Relaxed structures from a DFT study of gaseous SnHEt; name: ethylhydridotin

They can include metastable forms and fragments. An ion may have rearranged or come apart. Learned potentials proposed many of the starting structures.

The neutral form of SnHEt (2 C, 6 H and 1 Sn atoms, singlet), relaxed in ωB97X-D3(BJ):
9
pbc="F F F"
Sn -0.496 -2.063 0.136
H 0.951 -2.814 0.826
C -0.529 1.023 -0.373
C 0.388 -0.075 0.165
H -0.057 2.01 -0.345
H -0.818 0.829 -1.41
H -1.455 1.089 0.207
H 1.324 -0.128 -0.405
H 0.692 0.129 1.199

The cation of SnHEt (2 C, 6 H and 1 Sn atoms, charge +1, doublet), relaxed in ωB97X-D3(BJ):
9
pbc="F F F"
Sn 0.801 0.161 1.906
H -0.361 -0.929 2.575
C -0.274 -0.462 -0.799
C 0.314 0.772 -0.125
H -1.146 -0.857 -0.272
H -0.608 -0.172 -1.801
H 0.46 -1.261 -0.925
H 1.218 1.164 -0.587
H -0.405 1.584 0.027

The anion of SnHEt (2 C, 6 H and 1 Sn atoms, charge -1, doublet), relaxed in ωB97X-D3(BJ):
9
pbc="F F F"
Sn 0.028 -0.488 2.208
H -0.848 1.09 2.177
C 0.376 0.43 -0.814
C -0.193 -0.737 -0.007
H 0.273 0.306 -1.905
H -0.122 1.365 -0.538
H 1.442 0.569 -0.6
H -1.259 -0.862 -0.231
H 0.303 -1.673 -0.29
